Relaxed crystal structures

LiAlF4 (F-43m), relaxed in PBE:
{"group": "F-43m", "cell": {"a": 8.239}, "sites": [["Li", "4a", 0, 0, 0], ["Al", "4c", 0.25, 0.25, 0.25], ["F", "16e", 0.1312, 0.1312, 0.1312]]}

InAlF4 (F-43m), relaxed in PBE:
{"group": "F-43m", "cell": {"a": 10.036}, "sites": [["In", "4a", 0, 0, 0], ["Al", "4c", 0.25, 0.25, 0.25], ["F", "16e", 0.1521, 0.1521, 0.1521]]}

GaAlF4 (F-43m), relaxed in PBE:
{"group": "F-43m", "cell": {"a": 9.669}, "sites": [["Ga", "4a", 0, 0, 0], ["Al", "4c", 0.25, 0.25, 0.25], ["F", "16e", 0.1484, 0.1484, 0.1484]]}

InAlF4 (C2221), relaxed in PBE:
{"group": "C222_1", "cell": {"a": 9.975, "b": 6.211, "c": 9.215}, "sites": [["In", "4b", 0, 0.0061, 0.25], ["Al", "4a", 0.3408, 0, 0], ["F", "8c", 0.2441, 0.0929, 0.1378], ["F", "8c", 0.4403, 0.2049, 0.9395]]}

InAlF4 (Ama2), relaxed in PBE:
{"group": "Ama2", "cell": {"a": 10.283, "b": 9.766, "c": 6.535}, "sites": [["In", "4b", 0.25, 0.1881, 0.349], ["Al", "4a", 0, 0, -0.0763], ["F", "8c", 0.099, 0.0958, 0.0756], ["F", "8c", 0.0917, 0.8943, 0.7761]]}

InAlF4 (P6222), relaxed in PBE:
{"group": "P6_222", "cell": {"a": 8.168, "c": 7.775}, "sites": [["In", "3c", 0.5, 0, 0], ["Al", "3d", 0.5, 0, 0.5], ["F", "12k", 0.4513, 0.1372, 0.3692]]}

InAlF4 (P3221), relaxed in PBE:
{"group": "P3_221", "cell": {"a": 8.084, "c": 7.835}, "sites": [["In", "3a", 0.478, 0, "2/3"], ["Al", "3b", 0.4289, 0, "1/6"], ["F", "6c", 0.1089, 0.6003, 0.6814], ["F", "6c", 0.1666, 0.3937, 0.9339]]}

Li4Al3F13 (P-43m), relaxed in PBE:
{"group": "P-43m", "cell": {"a": 8.157}, "sites": [["F", "1a", 0, 0, 0], ["Li", "4e", 0.1452, 0.1452, 0.1452], ["Al", "3d", 0.5, 0, 0], ["F", "12i", 0.1152, 0.1152, 0.3712]]}

RbAlF4 (P6222), relaxed in PBE:
{"group": "P6_222", "cell": {"a": 8.305, "c": 7.691}, "sites": [["Rb", "3c", 0.5, 0, 0], ["Al", "3d", 0.5, 0, 0.5], ["F", "12k", 0.1344, 0.4526, 0.2995]]}

InAlF4 (C2), relaxed in PBE:
{"group": "I2", "cell": {"a": 7.723, "b": 6.287, "c": 5.788, "beta": 95.9}, "sites": [["In", "2a", 0, 0, 0], ["Al", "2b", 0, 0.4533, 0.5], ["F", "4c", 0.0657, 0.2957, 0.2853], ["F", "4c", 0.1719, 0.6069, 0.6015]]}
